Relaxed structures: Fm-3m ScN(100) on C2/c BiVO4(010)

5 cells of ScN(100) on 2 of BiVO4(010), with [031] along [100]; the film is strained by +1.7% and +1.5% in the plane and −0.4% along its normal. The learned potential PET-MAD placed the film on the substrate, for up to three pairs of terminations. DFT then relaxed up to 6 Å on each side of the interface, with the rest of the substrate held and the rest of the film rigid, and the same atoms of each slab alone.

The interface (16 Bi, 50 N, 64 O, 50 Sc and 16 V atoms), relaxed in r2SCAN+rVV10:
196
Lattice="-5.1087 5.1177 0 -5.112 -5.1177 0 0 0 57.6" pbc="T T F"
O -4.595 -1.139 6.632
O -8.204 1.145 6.627
O -3.094 1.145 6.627
O -4.593 3.979 6.632
Bi -6.381 -2.555 7.603
V -8.945 0.001 7.57
V -3.835 0.001 7.57
Bi -6.38 2.562 7.603
O -5.147 -4.286 8.475
O -7.616 -0.827 8.456
O -2.506 -0.827 8.456
O -5.145 0.831 8.475
O -5.132 -1.796 9.408
O -7.636 1.801 9.415
O -2.525 1.801 9.415
O -5.131 3.321 9.408
V -3.833 -2.56 10.31
Bi -6.386 -0.001 10.312
Bi -1.275 -0.001 10.312
V -3.831 2.557 10.31
O -4.519 -3.791 11.256
O -8.263 -1.323 11.25
O -3.153 -1.323 11.25
O -4.517 1.327 11.256
O -5.676 -1.288 12.358
O -7.1 1.288 12.358
O -1.99 1.288 12.358
O -5.674 3.829 12.358
V -6.389 -2.559 13.28
Bi -8.943 0 13.275
Bi -3.833 0 13.275
V -6.387 2.559 13.28
O -5.112 -3.282 14.196
O -7.666 -1.835 14.196
O -2.555 -1.835 14.196
O -5.11 1.835 14.196
O -5.111 -0.724 15.235
O -7.665 0.723 15.235
O -2.555 0.723 15.235
O -5.109 4.394 15.235
Bi -3.834 -2.559 16.156
V -6.388 0 16.151
V -1.278 0 16.151
Bi -3.832 2.559 16.156
O -5.676 -3.847 17.073
O -7.101 -1.271 17.073
O -1.991 -1.271 17.073
O -5.675 1.271 17.073
O -4.546 -1.271 18.14
O -8.23 1.271 18.14
O -3.12 1.271 18.14
O -4.544 3.847 18.14
Bi -6.389 -2.559 19.057
V -8.943 0 19.062
V -3.833 0 19.062
Bi -6.387 2.559 19.057
O -5.112 -4.394 19.978
O -7.666 -0.724 19.978
O -2.556 -0.723 19.978
O -5.11 0.723 19.978
O -5.111 -1.835 21.017
O -7.665 1.835 21.017
O -2.555 1.835 21.017
O -5.109 3.282 21.017
V -3.834 -2.559 21.933
Bi -6.388 0 21.938
Bi -1.278 0 21.938
V -3.832 2.559 21.933
O -4.547 -3.829 22.855
O -8.231 -1.288 22.855
O -3.12 -1.288 22.855
O -4.545 1.288 22.855
O -5.678 -1.36 23.759
O -2.077 1.213 23.942
O -5.598 3.879 23.901
O -7.063 1.277 23.983
V -6.393 -2.537 24.749
Bi -8.957 0.046 24.742
Bi -3.752 0.05 24.84
V -6.227 2.533 24.857
O -4.835 1.887 25.632
O -5.173 -3.181 25.709
O -7.571 -1.686 25.676
O -2.243 -1.845 25.867
O -2.734 0.486 26.764
O -5.103 4.234 26.956
O -6.888 0.83 27.142
V -1.641 -0.595 27.582
Bi -3.46 2.91 27.752
Bi -4.339 -3.381 28.408
O -2.316 -1.774 28.605
V -6.303 0.48 28.645
O -5.668 -1.111 28.683
O -1.175 0.672 28.727
O -8.347 -0.167 28.833
O -4.891 1.61 28.771
N -4.437 -3.257 30.669
N -6.525 0.753 30.704
Sc -2.343 -2.166 30.818
Sc -5.452 -1.289 30.843
Sc -1.476 0.757 30.84
N -7.588 -2.344 30.899
Sc -8.585 -0.356 30.862
Sc -4.449 1.783 30.853
N -3.424 -0.249 30.97
N -5.473 3.842 30.974
N -2.422 -2.322 33.045
N -5.496 -1.281 33.037
Sc -4.447 -3.333 33.074
Sc -7.517 -2.314 33.066
N -8.543 -0.221 33.072
Sc -3.458 -0.248 33.078
Sc -6.52 0.783 33.055
N -1.372 0.798 33.071
N -4.49 1.774 33.091
Sc -5.482 3.842 33.078
N -4.46 -3.313 35.271
N -7.531 -2.294 35.296
Sc -2.417 -2.294 35.292
Sc -5.487 -1.274 35.293
Sc -8.543 -0.257 35.292
N -3.434 -0.26 35.306
N -6.507 0.765 35.281
Sc -1.394 0.768 35.291
Sc -4.465 1.796 35.288
N -5.485 3.844 35.311
Sc -4.46 -3.323 37.514
Sc -7.526 -2.299 37.514
N -2.415 -2.299 37.514
N -5.481 -1.276 37.514
N -8.547 -0.252 37.514
Sc -3.437 -0.252 37.514
Sc -6.503 0.771 37.514
N -1.392 0.771 37.514
N -4.458 1.795 37.514
Sc -5.48 3.842 37.514
N -4.46 -3.323 39.756
N -7.526 -2.299 39.756
Sc -2.415 -2.299 39.756
Sc -5.481 -1.276 39.756
Sc -8.547 -0.252 39.756
N -3.437 -0.252 39.756
N -6.503 0.771 39.756
Sc -1.392 0.771 39.756
Sc -4.458 1.795 39.756
N -5.48 3.842 39.756
Sc -4.46 -3.323 41.998
Sc -7.526 -2.299 41.998
N -2.415 -2.299 41.998
N -5.481 -1.276 41.998
N -8.547 -0.252 41.998
Sc -3.437 -0.252 41.998
Sc -6.503 0.771 41.998
N -1.392 0.771 41.998
N -4.458 1.795 41.998
Sc -5.48 3.842 41.998
N -4.46 -3.323 44.24
N -7.526 -2.299 44.24
Sc -2.415 -2.299 44.24
Sc -5.481 -1.276 44.24
Sc -8.547 -0.252 44.24
N -3.437 -0.252 44.24
N -6.503 0.771 44.24
Sc -1.392 0.771 44.24
Sc -4.458 1.795 44.24
N -5.48 3.842 44.24
Sc -4.46 -3.323 46.482
Sc -7.526 -2.299 46.482
N -2.415 -2.299 46.482
N -5.481 -1.276 46.482
N -8.547 -0.252 46.482
Sc -3.437 -0.252 46.482
Sc -6.503 0.771 46.482
N -1.392 0.771 46.482
N -4.458 1.795 46.482
Sc -5.48 3.842 46.482
N -4.462 -3.323 48.706
N -7.528 -2.299 48.706
Sc -2.413 -2.298 48.69
Sc -5.479 -1.275 48.69
Sc -8.544 -0.251 48.69
N -3.439 -0.253 48.706
N -6.505 0.771 48.706
Sc -1.39 0.772 48.69
Sc -4.456 1.796 48.69
N -5.482 3.842 48.706
Sc -4.46 -3.323 50.843
Sc -7.526 -2.299 50.843
Sc -3.437 -0.252 50.843
Sc -6.503 0.772 50.843
Sc -5.48 3.842 50.843
N -2.416 -2.3 50.872
N -5.482 -1.276 50.872
N -8.548 -0.253 50.872
N -1.393 0.771 50.872
N -4.459 1.794 50.872

The strained slab of Fm-3m ScN(100) alone (50 N and 50 Sc atoms), relaxed in r2SCAN+rVV10:
100
Lattice="-5.1087 5.1177 0 -5.112 -5.1177 0 0 0 33.6" pbc="T T F"
N -4.834 -3.08 6.804
N -7.899 -2.057 6.804
Sc -2.788 -2.055 6.813
Sc -5.854 -1.033 6.813
Sc -8.919 -0.009 6.813
N -3.81 -0.01 6.804
N -6.876 1.014 6.804
Sc -1.764 1.015 6.813
Sc -4.83 2.038 6.813
N -5.854 4.085 6.804
Sc -4.832 -3.08 8.971
Sc -7.898 -2.056 8.971
N -2.788 -2.056 8.964
N -5.854 -1.033 8.964
N -8.92 -0.009 8.964
Sc -3.809 -0.009 8.971
Sc -6.875 1.014 8.971
N -1.765 1.014 8.964
N -4.831 2.038 8.964
Sc -5.852 4.085 8.971
N -4.833 -3.08 11.2
N -7.899 -2.056 11.2
Sc -2.788 -2.056 11.2
Sc -5.854 -1.033 11.2
Sc -8.92 -0.009 11.2
N -3.81 -0.009 11.2
N -6.876 1.014 11.2
Sc -1.765 1.014 11.2
Sc -4.831 2.038 11.2
N -5.853 4.085 11.2
Sc -4.833 -3.08 13.418
Sc -7.899 -2.056 13.418
N -2.788 -2.056 13.418
N -5.854 -1.033 13.418
N -8.92 -0.009 13.418
Sc -3.81 -0.009 13.418
Sc -6.876 1.014 13.418
N -1.765 1.014 13.418
N -4.831 2.038 13.418
Sc -5.853 4.085 13.418
N -4.833 -3.08 15.661
N -7.899 -2.056 15.661
Sc -2.788 -2.056 15.661
Sc -5.854 -1.033 15.661
Sc -8.92 -0.009 15.661
N -3.81 -0.009 15.661
N -6.876 1.014 15.661
Sc -1.765 1.014 15.661
Sc -4.831 2.038 15.661
N -5.853 4.085 15.661
Sc -4.833 -3.08 17.902
Sc -7.899 -2.056 17.902
N -2.788 -2.056 17.902
N -5.854 -1.033 17.902
N -8.92 -0.009 17.902
Sc -3.81 -0.009 17.902
Sc -6.876 1.014 17.902
N -1.765 1.014 17.902
N -4.831 2.038 17.902
Sc -5.853 4.085 17.902
N -4.833 -3.08 20.145
N -7.899 -2.056 20.145
Sc -2.788 -2.056 20.145
Sc -5.854 -1.033 20.145
Sc -8.92 -0.009 20.145
N -3.81 -0.009 20.145
N -6.876 1.014 20.145
Sc -1.765 1.014 20.145
Sc -4.831 2.038 20.145
N -5.853 4.085 20.145
Sc -4.833 -3.08 22.387
Sc -7.899 -2.056 22.387
N -2.788 -2.056 22.387
N -5.854 -1.033 22.387
N -8.92 -0.009 22.387
Sc -3.81 -0.009 22.387
Sc -6.876 1.014 22.387
N -1.765 1.014 22.387
N -4.831 2.038 22.387
Sc -5.853 4.085 22.387
N -4.835 -3.08 24.61
N -7.901 -2.056 24.61
Sc -2.786 -2.055 24.595
Sc -5.851 -1.031 24.595
Sc -8.917 -0.008 24.595
N -3.812 -0.009 24.61
N -6.878 1.014 24.61
Sc -1.763 1.016 24.595
Sc -4.829 2.039 24.595
N -5.855 4.085 24.61
Sc -4.833 -3.079 26.747
Sc -7.899 -2.056 26.747
Sc -3.81 -0.009 26.747
Sc -6.876 1.015 26.747
Sc -5.853 4.085 26.747
N -2.789 -2.057 26.777
N -5.855 -1.033 26.777
N -8.921 -0.01 26.777
N -1.766 1.014 26.777
N -4.832 2.038 26.777

The interface (16 Bi, 50 N, 64 O, 50 Sc and 16 V atoms), relaxed in r2SCAN+rVV10:
196
Lattice="-5.1087 5.1177 0 -5.112 -5.1177 0 0 0 57.6" pbc="T T F"
O -4.989 -1.79 6.647
O -7.814 1.825 6.618
O -2.704 1.825 6.618
O -4.987 3.327 6.647
V -3.837 -2.558 7.574
Bi -6.379 -0.02 7.605
Bi -1.269 -0.02 7.605
V -3.836 2.559 7.574
O -4.661 -3.889 8.459
O -8.112 -1.245 8.471
O -3.001 -1.245 8.471
O -4.659 1.229 8.459
O -5.63 -1.258 9.417
O -7.146 1.259 9.416
O -2.035 1.259 9.416
O -5.629 3.86 9.417
V -6.392 -2.56 10.316
Bi -8.941 0.001 10.319
Bi -3.83 0.001 10.319
V -6.391 2.558 10.316
O -5.154 -3.247 11.256
O -7.625 -1.872 11.261
O -2.515 -1.872 11.261
O -5.153 1.871 11.256
O -5.111 -0.724 12.348
O -7.665 0.723 12.348
O -2.555 0.723 12.348
O -5.109 4.394 12.348
Bi -3.834 -2.559 13.269
V -6.388 0 13.264
V -1.278 0 13.264
Bi -3.832 2.559 13.269
O -5.676 -3.847 14.186
O -7.101 -1.271 14.186
O -1.991 -1.271 14.186
O -5.675 1.271 14.186
O -4.546 -1.271 15.253
O -8.23 1.271 15.253
O -3.12 1.271 15.253
O -4.544 3.847 15.253
Bi -6.389 -2.559 16.17
V -8.943 0 16.175
V -3.833 0 16.175
Bi -6.387 2.559 16.17
O -5.112 -4.394 17.091
O -7.666 -0.724 17.091
O -2.556 -0.723 17.091
O -5.11 0.723 17.091
O -5.111 -1.835 18.13
O -7.665 1.835 18.13
O -2.555 1.835 18.13
O -5.109 3.282 18.13
V -3.834 -2.559 19.046
V -3.832 2.559 19.046
Bi -6.388 0 19.051
Bi -1.278 0 19.051
O -4.547 -3.829 19.968
O -8.231 -1.288 19.968
O -3.12 -1.288 19.968
O -4.545 1.288 19.968
O -5.676 -1.288 21.035
O -7.1 1.288 21.035
O -1.99 1.288 21.035
O -5.674 3.829 21.035
V -6.389 -2.559 21.957
Bi -8.943 0 21.952
Bi -3.833 0 21.952
V -6.387 2.559 21.957
O -5.112 -3.282 22.873
O -7.666 -1.835 22.873
O -2.555 -1.835 22.873
O -5.11 1.835 22.873
O -5.188 4.406 23.763
O -5.077 -0.791 23.897
O -2.628 0.807 23.945
O -7.68 0.689 23.978
Bi -3.793 -2.544 24.749
V -1.257 0.012 24.752
Bi -3.796 2.483 24.846
V -6.42 -0.153 24.853
O -7.069 -1.532 25.637
O -5.52 -3.925 25.676
O -1.891 -1.203 25.719
O -5.679 0.973 25.86
O -3.347 1.465 26.77
O -4.718 -1.27 26.965
O -8.091 0.551 27.177
V -4.425 0.374 27.59
Bi -6.034 -2.921 27.763
Bi -2.103 -2.042 28.413
O -5.602 1.056 28.612
V -8.455 -0.07 28.666
O -3.159 -0.089 28.737
O -4.937 4.418 28.692
O -4.009 -3.124 28.847
O -7.337 -1.491 28.779
N -1.974 -1.938 30.68
N -8.188 0.157 30.701
Sc -3.075 0.22 30.849
Sc -5.993 1.089 30.827
N -6.175 -3.896 30.908
Sc -4.187 -2.893 30.871
Sc -7.161 -1.923 30.863
Sc -5.12 4.199 30.85
N -5.106 -0.894 30.984
N -4.079 2.169 30.979
N -5.108 4.245 33.044
Sc -6.143 -3.967 33.075
N -4.053 -2.94 33.081
N -7.171 -1.879 33.099
Sc -2.049 -1.923 33.082
Sc -5.105 -0.883 33.087
N -3.034 0.116 33.08
Sc -8.16 0.153 33.068
N -6.15 1.166 33.053
Sc -4.077 2.205 33.087
N -6.124 -3.951 35.305
Sc -4.089 -2.937 35.301
Sc -7.148 -1.903 35.297
N -2.029 -1.909 35.279
N -5.103 -0.881 35.319
N -8.177 0.141 35.288
Sc -3.063 0.139 35.299
Sc -6.12 1.163 35.301
N -4.09 2.182 35.314
Sc -5.102 4.237 35.302
Sc -6.128 -3.955 37.522
N -4.083 -2.932 37.522
N -7.149 -1.908 37.522
Sc -2.039 -1.908 37.522
Sc -5.105 -0.885 37.522
Sc -8.171 0.139 37.522
N -3.06 0.139 37.522
N -6.126 1.162 37.522
Sc -4.082 2.186 37.522
N -5.103 4.233 37.522
N -6.128 -3.955 39.764
Sc -4.083 -2.932 39.764
Sc -7.149 -1.908 39.764
N -2.039 -1.908 39.764
N -5.105 -0.885 39.764
N -8.171 0.139 39.764
Sc -3.06 0.139 39.764
Sc -6.126 1.162 39.764
N -4.082 2.186 39.764
Sc -5.103 4.233 39.764
Sc -6.128 -3.955 42.006
N -4.083 -2.932 42.006
N -7.149 -1.908 42.006
Sc -2.039 -1.908 42.006
Sc -5.105 -0.885 42.006
Sc -8.171 0.139 42.006
N -3.06 0.139 42.006
N -6.126 1.162 42.006
Sc -4.082 2.186 42.006
N -5.103 4.233 42.006
N -6.128 -3.955 44.248
Sc -4.083 -2.932 44.248
Sc -7.149 -1.908 44.248
N -2.039 -1.908 44.248
N -5.105 -0.885 44.248
N -8.171 0.139 44.248
Sc -3.06 0.139 44.248
Sc -6.126 1.162 44.248
N -4.082 2.186 44.248
Sc -5.103 4.233 44.248
Sc -6.128 -3.955 46.49
N -4.083 -2.932 46.49
N -7.149 -1.908 46.49
Sc -2.039 -1.908 46.49
Sc -5.105 -0.885 46.49
Sc -8.171 0.139 46.49
N -3.06 0.139 46.49
N -6.126 1.162 46.49
Sc -4.082 2.186 46.49
N -5.103 4.233 46.49
N -6.13 -3.955 48.714
Sc -4.081 -2.93 48.698
Sc -7.146 -1.907 48.698
N -2.041 -1.908 48.714
N -5.107 -0.885 48.714
N -8.173 0.139 48.714
Sc -3.058 0.14 48.698
Sc -6.123 1.164 48.698
N -4.084 2.186 48.714
Sc -5.1 4.234 48.698
Sc -6.128 -3.955 50.851
N -4.084 -2.932 50.88
N -7.15 -1.909 50.88
Sc -2.039 -1.908 50.851
Sc -5.105 -0.884 50.851
Sc -8.171 0.139 50.851
N -3.061 0.139 50.88
N -6.127 1.162 50.88
Sc -4.082 2.186 50.851
N -5.104 4.233 50.88
